Relaxed surfaces of Hf5B8In2 (R-3m)

Miller indices refer to the conventional cell with roughly a = 3.2 Å, c = 64.8 Å. A slab's termination, or an adsorbate's site, needn't be the most stable one. Unless it was free, the lattice is the bulk crystal's, which may come from another functional.

A (0001) slab (8 B, 5 Hf and 2 In atoms), relaxed in r2SCAN:
15
Lattice="3.1621 0 0 -1.581 2.7384 0 0 0 33.7441" pbc="T T F"
In 0 0 7.468
Hf 1.581 0.913 9.999
B 0 0 11.668
B 0 1.826 11.664
Hf 1.581 0.913 13.402
B 0 0 15.138
B 0 1.826 15.138
Hf 1.581 0.913 16.872
B 0 0 18.606
B 0 1.826 18.606
Hf 1.581 0.913 20.342
B 0 0 22.081
B 0 1.826 22.076
Hf 1.581 0.913 23.745
In 0 1.826 26.276

A (11-20) slab (56 B, 35 Hf and 14 In atoms), relaxed in r2SCAN:
105
Lattice="5.4769 0 0 1.8256 21.5824 0 0 0 24.4862" pbc="T T F"
In 3.904 9.331 7.287
In 3.399 12.252 7.287
Hf 5.489 6.582 7.373
Hf 1.813 15.001 7.373
Hf 0 0 7.476
Hf 5.493 3.398 7.486
B 3.663 5.14 7.548
B 1.88 5.155 7.538
B 3.64 16.443 7.548
B 5.423 16.427 7.538
Hf 1.81 18.185 7.486
B 1.883 1.726 7.594
B 3.62 1.716 7.595
B 3.683 19.866 7.595
B 5.419 19.856 7.594
In 1.125 9.341 8.705
In 6.178 12.241 8.705
Hf 2.794 6.836 9.003
Hf 4.508 14.747 9.003
Hf 2.738 0 9.081
B 0.917 1.708 9.087
B 4.584 1.707 9.089
Hf 2.762 3.457 9.07
B 0.945 5.151 9.075
B 4.605 5.159 9.085
B 2.697 16.424 9.085
B 6.357 16.432 9.075
Hf 4.54 18.126 9.07
B 2.718 19.875 9.089
B 6.386 19.874 9.087
Hf 5.529 6.883 10.626
In 3.732 9.373 10.563
In 3.571 12.209 10.563
Hf 1.774 14.699 10.626
Hf 0 0 10.68
B 1.833 1.727 10.674
B 3.669 1.727 10.675
Hf 5.505 3.469 10.684
B 1.865 5.223 10.66
B 3.694 5.215 10.661
B 3.608 16.367 10.661
B 5.438 16.36 10.66
Hf 1.798 18.113 10.684
B 3.634 19.855 10.675
B 5.469 19.855 10.674
Hf 2.738 0 12.243
B 0.931 1.727 12.243
B 4.571 1.728 12.243
Hf 2.766 3.487 12.243
B 0.957 5.222 12.243
B 4.605 5.232 12.243
Hf 2.79 6.902 12.243
In 1.014 9.387 12.243
In 6.288 12.195 12.243
Hf 4.512 14.68 12.243
B 2.698 16.351 12.243
B 6.346 16.361 12.243
Hf 4.537 18.096 12.243
B 2.731 19.854 12.243
B 6.371 19.856 12.243
Hf 0 0 13.806
B 1.833 1.727 13.812
B 3.669 1.727 13.812
Hf 5.505 3.469 13.802
B 1.865 5.223 13.826
B 3.694 5.215 13.825
B 3.608 16.367 13.825
B 5.438 16.36 13.826
Hf 1.798 18.113 13.802
B 3.634 19.855 13.812
B 5.469 19.855 13.812
Hf 5.529 6.883 13.861
In 3.732 9.373 13.923
In 3.571 12.209 13.923
Hf 1.774 14.699 13.861
Hf 2.738 0 15.405
B 0.917 1.708 15.4
B 4.584 1.707 15.398
Hf 2.762 3.457 15.417
B 0.945 5.151 15.411
B 4.605 5.159 15.401
B 2.697 16.424 15.401
B 6.357 16.432 15.411
Hf 4.54 18.126 15.417
B 2.718 19.875 15.398
B 6.386 19.874 15.4
Hf 2.794 6.836 15.484
Hf 4.508 14.747 15.484
In 1.125 9.341 15.781
In 6.178 12.241 15.781
B 1.883 1.726 16.892
B 3.62 1.716 16.892
B 3.663 5.14 16.938
B 1.88 5.155 16.948
B 3.64 16.443 16.938
B 5.423 16.427 16.948
B 3.683 19.866 16.892
B 5.419 19.856 16.892
Hf 0 0 17.01
Hf 5.493 3.398 17
Hf 1.81 18.185 17
Hf 5.489 6.582 17.114
Hf 1.813 15.001 17.114
In 3.904 9.331 17.199
In 3.399 12.252 17.199

A (1 0 -1 10) slab (40 B, 25 Hf and 10 In atoms), relaxed in r2SCAN:
75
Lattice="3.1621 0 0 0 23.4334 0 0 0 29.8128" pbc="T T F"
Hf 0 6.73 7.453
B 1.581 8.338 7.888
B 0 8.762 8.604
In 1.581 4.43 8.711
Hf 1.581 10.685 8.832
B 0 12.477 9.076
B 1.581 12.924 9.747
Hf 0 14.869 9.946
Hf 1.581 7.486 10.11
In 1.581 1.887 10.175
B 1.581 16.662 10.167
B 0 9.408 10.309
B 0 17.133 10.827
Hf 1.581 19.081 11.021
B 1.581 9.75 11.149
B 0 20.893 11.213
Hf 0 11.682 11.378
In 0 5.375 11.549
B 1.581 13.639 11.458
B 1.581 21.378 11.857
Hf 0 23.257 12.019
B 0 14.009 12.283
Hf 1.581 15.935 12.464
B 0 17.884 12.529
Hf 0 8.55 12.651
In 0 2.877 12.845
B 1.581 10.434 12.862
B 1.581 18.262 13.352
Hf 0 20.198 13.528
B 1.581 22.154 13.584
B 0 10.789 13.704
Hf 1.581 12.755 13.841
B 0 14.712 13.962
In 1.581 6.622 14.405
B 0 22.529 14.404
Hf 1.581 0.976 14.593
B 1.581 15.087 14.783
Hf 0 17.033 14.906
B 1.581 18.979 15.03
Hf 1.581 9.657 15.22
In 1.581 4.01 15.408
B 0 11.537 15.408
B 0 19.354 15.85
Hf 1.581 21.311 15.971
B 0 23.277 16.109
B 1.581 11.912 16.229
Hf 0 13.868 16.285
B 1.581 15.804 16.461
B 1.581 0.199 16.951
In 0 7.756 16.967
Hf 0 2.083 17.162
B 0 16.183 17.284
Hf 1.581 18.131 17.348
B 0 20.057 17.53
Hf 0 10.809 17.794
B 1.581 12.688 17.956
In 0 5.257 18.264
B 1.581 20.427 18.355
Hf 0 22.384 18.434
B 0 13.173 18.6
B 1.581 0.883 18.664
Hf 1.581 14.985 18.791
B 0 16.933 18.986
B 0 1.225 19.504
In 1.581 8.746 19.638
B 1.581 17.404 19.646
Hf 1.581 3.147 19.703
Hf 0 19.197 19.867
B 1.581 21.142 20.066
B 0 21.589 20.737
Hf 1.581 23.381 20.981
In 1.581 6.202 21.102
B 0 1.87 21.209
B 1.581 2.294 21.925
Hf 0 3.903 22.36

A (0 1 -1 11) slab (40 B, 25 Hf and 10 In atoms), relaxed in r2SCAN with the first 28 atoms held:
75
Lattice="3.1621 0 0 1.581 23.8038 0 0 0 27.916" pbc="T T F"
B 3.162 11.064 11.829
Hf 1.581 9.107 11.925
B 3.162 7.151 12.023
B 1.581 18.509 12.272
Hf 3.162 16.553 12.37
B 1.581 14.596 12.466
In 1.581 2.215 12.746
B 1.581 6.756 12.845
Hf 3.162 4.854 12.967
B 3.162 14.208 13.292
Hf 1.581 12.252 13.389
B 3.162 10.297 13.486
Hf 3.162 19.65 13.81
B 1.581 17.749 13.932
In 1.581 22.29 14.032
B 1.581 9.909 14.312
Hf 3.162 7.952 14.408
B 1.581 5.996 14.505
B 3.162 17.353 14.755
B 3.162 13.441 14.949
Hf 1.581 15.398 14.852
In 3.162 1.06 15.229
B 3.162 5.601 15.328
Hf 1.581 3.699 15.45
B 1.581 13.053 15.775
Hf 3.162 11.097 15.872
B 1.581 9.142 15.969
Hf 1.581 18.495 16.293
B 1.581 16.677 7.786
B 3.162 16.473 8.237
Hf 1.581 14.412 8.453
B 3.162 12.638 8.656
Hf 3.162 21.851 8.782
In 3.162 0.755 8.896
B 1.581 20.184 9.111
B 1.581 12.172 9.307
Hf 3.162 10.239 9.466
B 1.581 8.399 9.633
B 3.162 19.713 9.806
In 3.162 3.493 9.887
Hf 1.581 17.75 9.877
B 3.162 15.728 9.965
B 3.162 7.927 10.285
Hf 1.581 6.085 10.492
B 1.581 15.343 10.789
Hf 3.162 13.396 10.947
B 1.581 11.429 11
Hf 1.581 20.838 11.375
B 3.162 18.933 11.462
In 3.162 23.47 11.454
B 3.162 16.585 16.419
Hf 1.581 6.801 16.849
B 3.162 8.746 16.787
In 3.162 21.032 16.85
B 3.162 4.864 17.006
B 1.581 16.188 17.23
Hf 3.162 14.211 17.282
B 1.581 12.286 17.437
B 1.581 4.461 17.822
In 3.162 23.722 17.833
Hf 3.162 2.549 17.916
B 3.162 11.888 18.249
Hf 1.581 9.917 18.31
B 3.162 7.989 18.506
Hf 3.162 17.256 18.77
B 1.581 15.396 18.951
B 1.581 7.525 19.168
Hf 3.162 5.689 19.35
B 1.581 3.722 19.51
B 3.162 14.93 19.591
In 1.581 19.782 19.552
Hf 1.581 13.143 19.71
B 3.162 3.217 20.174
In 1.581 22.592 20.401
Hf 1.581 1.541 20.496

A (0 1 -1 11) slab (40 B, 25 Hf and 10 In atoms), relaxed in r2SCAN with the first 27 atoms held:
75
Lattice="3.1621 0 0 1.581 23.8038 0 0 0 27.3175" pbc="T T F"
Hf 1.581 1.991 11.446
B 3.162 0.033 11.543
In 1.581 11.456 11.823
B 1.581 15.997 11.922
Hf 3.162 14.095 12.044
B 3.162 23.449 12.369
Hf 1.581 21.494 12.466
B 3.162 19.538 12.563
Hf 1.581 5.088 12.887
B 3.162 3.186 13.009
In 3.162 7.727 13.109
B 1.581 19.15 13.389
Hf 3.162 17.193 13.485
B 1.581 15.237 13.582
B 1.581 2.791 13.832
Hf 3.162 0.835 13.929
B 3.162 22.682 14.026
In 3.162 10.301 14.306
B 3.162 14.842 14.405
Hf 1.581 12.94 14.527
Hf 3.162 20.338 14.949
B 1.581 22.294 14.852
B 1.581 18.383 15.046
Hf 3.162 3.933 15.37
B 1.581 2.031 15.492
In 1.581 6.572 15.591
B 3.162 17.995 15.872
Hf 1.581 23.691 7.599
B 3.162 21.927 7.727
Hf 1.581 7.259 7.848
In 3.162 9.986 7.974
B 3.162 5.555 8.145
B 1.581 21.455 8.38
Hf 3.162 19.505 8.562
B 1.581 17.662 8.731
B 1.581 5.067 8.813
In 3.162 12.748 8.935
Hf 3.162 3.152 9.006
B 1.581 1.172 9.058
B 3.162 17.182 9.366
Hf 1.581 15.337 9.574
B 3.162 0.786 9.872
Hf 3.162 22.658 10.033
B 1.581 20.677 10.079
Hf 3.162 6.254 10.412
B 1.581 4.356 10.528
In 1.581 8.894 10.522
B 3.162 20.291 10.9
B 3.162 16.403 11.107
Hf 1.581 18.357 11.05
B 3.162 3.938 11.333
Hf 1.581 16.033 15.913
B 3.162 14.096 16.076
B 3.162 1.643 16.3
Hf 3.162 23.485 16.362
B 1.581 21.542 16.522
In 1.581 9.14 16.898
B 1.581 13.697 16.895
Hf 3.162 11.778 16.982
B 3.162 21.161 17.349
B 3.162 17.184 17.548
Hf 1.581 19.147 17.456
Hf 1.581 2.745 17.821
B 3.162 0.906 18.016
B 1.581 16.735 18.232
Hf 3.162 14.92 18.419
In 3.162 5.325 18.469
B 1.581 12.952 18.573
B 1.581 0.459 18.657
Hf 1.581 22.454 18.854
B 3.162 20.415 19.087
B 3.162 12.454 19.238
In 3.162 8.072 19.452
B 1.581 20.216 19.544
Hf 1.581 10.786 19.572

A (11-23) slab (56 B, 35 Hf and 14 In atoms), relaxed in r2SCAN with the first 41 atoms held:
105
Lattice="5.4769 0 0 -0.9128 21.6402 0 0 0 25.856" pbc="T T F"
Hf 1.826 17.602 10.903
B 0 19.332 11.03
B 3.651 19.335 11.03
Hf 1.826 21.063 11.157
B 0.913 1.15 11.283
B 4.564 1.153 11.283
Hf 2.738 2.883 11.41
B 0.913 4.61 11.537
B 4.564 4.621 11.538
Hf 2.738 6.29 11.66
In 0.913 8.769 11.841
In 0.913 11.6 12.049
Hf 4.564 14.08 12.23
B 2.738 15.749 12.353
B 0.913 15.76 12.353
Hf 4.564 17.487 12.48
B 0.913 19.22 12.607
B 2.738 19.216 12.607
Hf 4.564 20.947 12.734
B 1.826 1.038 12.86
B 3.651 1.035 12.86
Hf 0 2.767 12.987
B 1.826 4.506 13.114
B 3.651 4.494 13.114
Hf 0 6.174 13.237
In 3.651 8.654 13.418
In 3.651 11.485 13.626
Hf 1.826 13.965 13.807
B 0 15.633 13.929
B 3.651 15.644 13.93
Hf 1.826 17.371 14.057
B 0 19.101 14.184
B 3.651 19.104 14.184
Hf 1.826 20.832 14.31
B 0.913 0.919 14.437
B 4.564 0.922 14.437
Hf 2.738 2.652 14.564
B 0.913 4.379 14.69
B 4.564 4.39 14.691
Hf 2.738 6.058 14.813
In 0.913 8.538 14.995
Hf 1.795 14.744 7.442
B -0.023 16.142 7.668
B 3.665 16.127 7.666
Hf 1.826 17.91 7.738
B -0.044 19.574 7.956
B 3.692 19.577 7.958
Hf 1.824 21.298 7.968
B 0.868 1.367 8.212
B 4.609 1.375 8.212
Hf 2.733 3.056 8.231
B 0.895 4.796 8.431
B 4.59 4.808 8.422
Hf 2.726 6.246 8.375
In 1.167 8.987 8.49
In 0.772 11.89 8.643
Hf 4.556 14.389 9.043
B 0.91 16.06 9.205
B 2.729 16.051 9.202
Hf 4.559 17.737 9.299
B 0.919 19.477 9.451
B 2.729 19.478 9.451
Hf 4.564 21.181 9.567
B 1.834 1.245 9.7
B 3.644 1.246 9.699
Hf 0.001 2.992 9.812
In 3.834 8.842 9.917
B 1.836 4.688 9.962
B 3.653 4.681 9.954
Hf 0.026 6.366 10.027
In 3.492 11.694 10.137
Hf 1.825 14.222 10.613
B -0.003 15.875 10.778
B 3.647 15.88 10.778
In 0.987 11.45 15.276
Hf 4.555 13.886 15.445
B 2.726 15.549 15.51
B 0.916 15.563 15.513
Hf 4.561 17.255 15.662
B 0.92 19.001 15.769
B 2.729 19.002 15.768
Hf 4.563 20.707 15.899
B 1.832 0.774 16.015
B 3.643 0.775 16.017
Hf -0.002 2.515 16.158
B 1.83 4.22 16.259
B 3.644 4.208 16.267
Hf 0 5.873 16.457
In 3.715 8.373 16.852
In 3.775 11.355 17.01
B -0.018 15.438 17.038
B 3.67 15.437 17.034
Hf 1.822 13.959 17.125
Hf 1.828 17.18 17.237
B -0.046 18.881 17.255
B 3.693 18.88 17.255
B 0.866 0.675 17.506
B 4.607 0.681 17.506
Hf 1.825 20.59 17.497
Hf 2.73 2.343 17.734
B 0.89 4.081 17.789
B 4.582 4.091 17.802
Hf 2.72 5.499 18.07
In 1.004 8.081 18.288
In 1.135 10.967 18.357

A (11-23) slab (56 B, 35 Hf and 14 In atoms), relaxed in r2SCAN:
105
Lattice="5.4769 0 0 -0.9128 21.6402 0 0 0 25.8303" pbc="T T F"
In 0.55 12.435 7.363
Hf 4.507 15 7.446
B 0.9 16.384 7.768
B 2.68 16.392 7.778
Hf 4.549 18.136 7.872
B 0.944 19.783 8.129
B 2.684 19.775 8.132
Hf 4.563 21.5 8.169
B 1.88 1.562 8.439
B 3.619 1.553 8.442
Hf 0.013 3.227 8.483
Hf 0.017 6.399 8.648
In 3.38 12.03 8.555
B 1.877 4.968 8.693
B 3.659 4.954 8.704
In 3.868 9.123 8.681
Hf 1.792 14.575 9.089
B -0.039 16.231 9.296
B 3.623 16.24 9.299
Hf 1.801 17.924 9.445
B -0.019 19.659 9.622
B 3.648 19.657 9.621
Hf 1.826 21.353 9.769
B 0.917 1.409 9.928
B 4.583 1.407 9.93
Hf 2.761 3.147 10.069
B 0.943 4.828 10.225
B 4.603 4.837 10.237
In 1.064 8.953 10.222
Hf 2.792 6.51 10.305
In 0.801 11.819 10.446
Hf 4.525 14.356 10.662
B 0.872 16.022 10.865
B 2.707 16.015 10.867
Hf 4.54 17.757 11.048
B 0.896 19.491 11.198
B 2.732 19.49 11.198
Hf 4.564 21.207 11.359
B 1.832 1.283 11.51
B 3.668 1.283 11.51
Hf 0.025 3.014 11.679
B 1.862 4.76 11.811
B 3.69 4.753 11.813
Hf 0.047 6.403 11.929
In 3.746 8.911 12.02
In 3.561 11.729 12.099
Hf 1.782 14.188 12.287
B -0.037 15.857 12.438
B 3.611 15.867 12.44
Hf 1.801 17.595 12.599
B -0.005 19.345 12.759
B 3.634 19.347 12.759
Hf 1.826 21.063 12.915
B 0.93 1.139 13.071
B 4.569 1.14 13.071
Hf 2.763 2.89 13.231
B 0.953 4.618 13.39
B 4.601 4.628 13.392
Hf 2.783 6.297 13.543
In 1.003 8.756 13.732
In 0.818 11.574 13.81
Hf 4.518 14.083 13.902
B 0.874 15.732 14.017
B 2.702 15.725 14.019
Hf 4.539 17.471 14.152
B 0.896 19.202 14.32
B 2.732 19.202 14.32
Hf 4.564 20.919 14.471
B 1.832 0.995 14.632
B 3.668 0.994 14.632
Hf 0.024 2.728 14.782
B 1.857 4.471 14.963
B 3.692 4.464 14.965
Hf 0.039 6.129 15.168
In 3.763 8.666 15.385
Hf 1.773 13.975 15.526
In 3.5 11.532 15.608
B -0.038 15.648 15.593
B 3.622 15.657 15.605
Hf 1.803 17.338 15.761
B -0.019 19.078 15.9
B 3.647 19.076 15.902
Hf 1.826 20.773 16.061
B 0.916 0.828 16.209
B 4.583 0.826 16.209
Hf 2.763 2.561 16.385
B 0.941 4.245 16.531
B 4.603 4.254 16.534
Hf 2.772 5.91 16.741
In 0.696 11.362 17.15
B 0.905 15.531 17.126
B 2.687 15.517 17.137
Hf 4.547 14.086 17.182
In 1.184 8.455 17.275
Hf 4.551 17.258 17.347
B 0.945 18.932 17.388
B 2.684 18.923 17.391
B 1.881 0.71 17.699
B 3.62 0.702 17.701
Hf 4.565 20.626 17.661
Hf 0.015 2.349 17.958
B 1.884 4.093 18.053
B 3.664 4.101 18.062
Hf 0.057 5.485 18.384
In 4.014 8.05 18.467

A (11-26) slab (56 B, 35 Hf and 14 In atoms), relaxed in r2SCAN with the first 39 atoms held:
105
Lattice="5.4769 0 0 1.8256 21.8128 0 0 0 26.3823" pbc="T T F"
Hf 1.826 16.546 11.124
In 0.913 7.669 11.421
B 3.651 18.265 11.376
B 5.477 18.262 11.375
Hf 1.826 19.979 11.627
In 0.913 10.477 11.833
B 3.651 21.696 11.878
B 5.477 21.693 11.878
Hf 5.477 1.599 12.13
Hf 4.564 12.937 12.193
B 1.826 3.324 12.382
B 3.651 3.313 12.381
B 2.738 14.593 12.436
B 6.39 14.604 12.437
Hf 5.477 4.979 12.625
Hf 4.564 16.317 12.688
B 2.738 18.033 12.94
B 6.39 18.036 12.94
In 3.651 7.439 12.985
Hf 4.564 19.75 13.191
In 3.651 10.248 13.397
B 2.738 21.464 13.442
B 6.39 21.467 13.443
Hf 2.738 1.37 13.694
Hf 1.826 12.708 13.757
B 0.913 3.084 13.945
B 4.564 3.095 13.947
B 3.651 14.374 14.001
B 5.477 14.363 14
Hf 2.738 4.75 14.189
Hf 1.826 16.088 14.253
In 0.913 7.21 14.55
B 3.651 17.807 14.504
B 5.477 17.804 14.504
Hf 1.826 19.521 14.756
In 0.913 10.019 14.961
B 3.651 21.238 15.007
B 5.477 21.235 15.007
Hf 5.477 1.141 15.258
Hf 1.796 13.998 7.432
B 3.67 15.342 7.782
B 5.454 15.357 7.789
Hf 1.826 17.105 7.989
B 3.693 18.74 8.33
B 5.434 18.738 8.328
In 0.712 8.336 8.351
In 6.398 11.19 8.42
Hf 1.824 20.456 8.466
B 1.871 0.332 8.833
B 3.608 0.333 8.832
Hf 5.476 2.028 8.973
Hf 4.551 13.504 9.02
B 1.846 3.747 9.296
B 3.637 3.746 9.3
Hf 5.483 5.231 9.336
B 2.729 15.138 9.309
B 6.389 15.145 9.314
Hf 4.56 16.811 9.536
In 3.56 7.772 9.647
B 2.729 18.532 9.813
B 6.397 18.53 9.813
In 3.626 10.695 9.978
Hf 4.564 20.221 10.05
B 0.905 0.101 10.304
B 4.573 0.1 10.305
Hf 2.741 1.836 10.541
Hf 1.84 13.208 10.585
B 0.911 3.512 10.811
B 4.575 3.524 10.813
B 3.651 14.844 10.871
B 5.476 14.836 10.869
Hf 2.745 5.179 11.007
Hf 4.557 12.508 15.376
B 3.652 2.843 15.511
B 1.826 2.852 15.513
B 2.728 14.163 15.569
B 6.392 14.176 15.571
Hf 5.462 4.479 15.798
Hf 4.562 15.852 15.841
B 2.729 17.588 16.077
B 6.398 17.587 16.078
Hf 4.564 19.279 16.332
In 3.676 6.993 16.405
B 2.732 20.97 16.569
B 6.399 20.968 16.569
In 3.743 9.915 16.736
Hf 2.743 0.877 16.847
Hf 1.819 12.456 17.046
B 0.914 2.542 17.069
B 4.573 2.549 17.073
B 3.666 13.942 17.083
B 5.457 13.94 17.087
Hf 2.751 4.183 17.362
Hf 1.826 15.659 17.41
B 5.431 17.355 17.549
B 3.695 17.355 17.551
Hf 1.827 19.044 17.917
In 0.905 6.497 17.963
In 1.114 9.351 18.031
B 3.694 20.762 18.054
B 5.435 20.76 18.052
Hf 5.476 0.582 18.394
B 1.849 2.33 18.594
B 3.633 2.346 18.6
Hf 5.507 3.689 18.95

A (11-29) slab (56 B, 35 Hf and 14 In atoms), relaxed in r2SCAN with the first 43 atoms held:
105
Lattice="5.4769 0 0 -0.9128 22.0974 0 0 0 27.221" pbc="T T F"
B 1.826 1.697 11.641
B 3.651 1.687 11.639
In 0.913 8.871 11.599
B 0 16.669 11.694
B 3.651 16.673 11.694
Hf 0 3.331 12
Hf 4.564 11.3 12.133
Hf 1.826 18.364 12.066
B 0 20.056 12.438
B 3.651 20.06 12.439
In 3.651 5.76 12.534
B 0.913 12.945 12.494
B 2.738 12.934 12.492
Hf 1.826 21.753 12.811
Hf 4.564 14.636 12.866
In 3.651 8.532 13.143
B 0.913 1.347 13.183
B 4.564 1.358 13.185
B 0.913 16.333 13.239
B 2.738 16.33 13.238
Hf 2.738 2.992 13.544
Hf 4.564 18.025 13.611
Hf 1.826 10.961 13.677
B 0 12.595 14.036
B 3.651 12.606 14.038
B 0.913 19.72 13.983
B 2.738 19.717 13.982
In 0.913 5.421 14.078
Hf 1.826 14.297 14.41
Hf 4.564 21.414 14.355
B 1.826 1.019 14.729
B 3.651 1.008 14.727
In 0.913 8.193 14.687
B 0 15.991 14.782
B 3.651 15.994 14.783
Hf 0 2.653 15.088
Hf 4.564 10.621 15.221
Hf 1.826 17.686 15.155
B 0 19.378 15.527
B 3.651 19.381 15.527
In 3.651 5.081 15.622
B 0.913 12.266 15.582
B 2.738 12.255 15.58
Hf 1.792 12.685 7.481
B -0.018 14.034 7.913
B 3.669 14.015 7.917
Hf 1.826 15.772 8.235
In 0.857 9.805 8.382
B -0.041 17.368 8.688
B 3.692 17.369 8.691
Hf 4.558 12.113 9.026
Hf 1.827 19.078 8.951
B 0.913 13.731 9.427
B 2.731 13.716 9.422
B -0.045 20.737 9.435
B 3.696 20.734 9.437
In 3.563 6.447 9.457
In 3.568 9.307 9.646
Hf 2.738 0.327 9.703
Hf 4.56 15.364 9.759
B 0.884 2.026 10.159
B 4.588 2.021 10.155
B 0.919 17.057 10.156
B 2.73 17.056 10.157
Hf 2.74 3.495 10.291
Hf 4.563 18.725 10.512
Hf 1.844 11.709 10.557
In 0.876 6.05 10.827
B 0.922 20.394 10.886
B 2.73 20.395 10.886
B 0 13.305 10.953
B 3.651 13.311 10.958
Hf 0.001 0.014 11.247
Hf 1.825 14.998 11.346
Hf 1.827 21.052 15.875
Hf 4.563 13.938 15.974
B 0.913 0.641 16.263
B 4.564 0.648 16.268
B 0.921 15.655 16.335
B 2.73 15.656 16.335
In 3.689 7.903 16.394
Hf 2.72 2.243 16.664
Hf 4.565 17.325 16.709
Hf 1.824 10.458 16.93
B -0.024 11.931 17.066
B 3.68 11.927 17.062
B 0.922 18.994 17.064
B 2.732 18.993 17.065
Hf 1.826 13.625 17.518
Hf 4.569 20.686 17.462
In 0.996 4.645 17.575
B 1.833 0.237 17.799
B 3.651 0.221 17.794
In 1.001 7.505 17.764
B -0.045 15.316 17.784
B 3.697 15.313 17.786
Hf 0.007 1.84 18.195
Hf 1.825 16.973 18.27
B -0.041 18.681 18.53
B 3.692 18.682 18.533
In 3.707 4.148 18.839
Hf 1.825 20.279 18.986
B -0.018 22.035 19.304
B 3.669 22.016 19.308
Hf 2.772 1.268 19.74

A (1 1 -2 12) slab (56 B, 35 Hf and 14 In atoms), relaxed in r2SCAN with the first 45 atoms held:
105
Lattice="5.4769 0 0 1.8256 22.4899 0 0 0 27.9759" pbc="T T F"
Hf 4.564 20.04 11.929
B 3.651 14.603 11.984
B 5.477 14.6 11.983
In 3.651 3.659 12.072
Hf 4.564 9.213 12.052
B 2.738 21.702 12.416
B 6.39 21.712 12.419
B 0.913 10.83 12.525
B 2.738 10.819 12.522
Hf 1.826 16.266 12.471
Hf 2.738 0.828 12.89
In 3.651 6.383 12.87
Hf 4.564 12.492 13.012
B 3.651 17.931 12.959
B 5.477 17.928 12.958
Hf 1.826 19.595 13.446
B 2.738 14.156 13.5
B 6.39 14.159 13.501
In 0.913 3.214 13.589
Hf 1.826 8.769 13.569
B 3.651 21.268 13.936
B 5.477 21.257 13.933
B 3.651 10.385 14.043
B 5.477 10.374 14.039
Hf 4.564 15.821 13.988
Hf 5.477 0.383 14.407
In 0.913 5.938 14.387
Hf 1.826 12.047 14.53
B 2.738 17.483 14.475
B 6.39 17.487 14.476
B 3.651 13.714 15.018
B 5.477 13.711 15.017
Hf 4.564 19.151 14.964
In 3.651 2.77 15.106
Hf 4.564 8.324 15.086
Hf 1.826 15.376 15.505
B 2.738 20.813 15.451
B 6.39 20.823 15.454
B 0.913 9.94 15.56
B 2.738 9.93 15.557
In 3.651 5.493 15.904
Hf 4.564 22.429 15.924
Hf 4.564 11.602 16.047
B 3.651 17.042 15.993
B 5.477 17.039 15.992
Hf 1.823 10.947 7.479
In 1.15 8.068 8.02
B 3.691 12.222 8.03
B 5.464 12.229 8.041
Hf 1.835 13.951 8.469
Hf 4.579 10.217 8.995
B 3.696 15.508 9.032
B 5.44 15.506 9.033
Hf 1.826 17.191 9.411
In 3.705 7.385 9.511
B 2.747 11.816 9.509
B 6.402 11.825 9.515
Hf 4.569 13.435 9.965
B 3.698 18.81 10.011
B 5.431 18.812 10.011
Hf 1.823 20.468 10.395
In 0.748 4.1 10.536
Hf 1.852 9.752 10.511
B 2.734 15.091 10.476
B 6.398 15.093 10.476
Hf 4.566 16.73 10.947
In 0.941 6.921 11.026
B 3.659 11.307 11.012
B 5.483 11.291 11.009
B 3.676 22.131 10.963
B 5.445 22.134 10.965
Hf 5.472 1.102 11.186
B 2.73 18.368 11.433
B 6.399 18.368 11.433
Hf 1.827 12.96 11.521
B 2.729 13.274 16.543
B 6.398 13.274 16.543
Hf 1.824 18.682 16.455
Hf 1.831 8.05 16.789
In 0.885 2.231 16.95
B 3.683 9.508 17.011
B 5.452 9.511 17.013
Hf 4.562 14.912 17.029
B 5.469 20.335 16.964
B 3.645 20.351 16.967
In 1.078 5.053 17.44
B 2.73 16.549 17.5
B 6.395 16.551 17.5
Hf 1.799 21.89 17.465
Hf 1.828 11.174 17.581
B 3.697 12.83 17.965
B 5.431 12.832 17.965
Hf 4.559 18.207 18.011
In 3.597 1.767 18.465
B 2.726 19.817 18.461
B 6.381 19.826 18.467
Hf 1.825 14.452 18.565
B 3.688 16.136 18.943
B 5.432 16.134 18.944
Hf 4.549 21.425 18.981
Hf 1.817 17.691 19.507
B 3.664 19.413 19.935
B 5.437 19.421 19.946
In 0.675 1.084 19.956
Hf 1.829 20.695 20.497
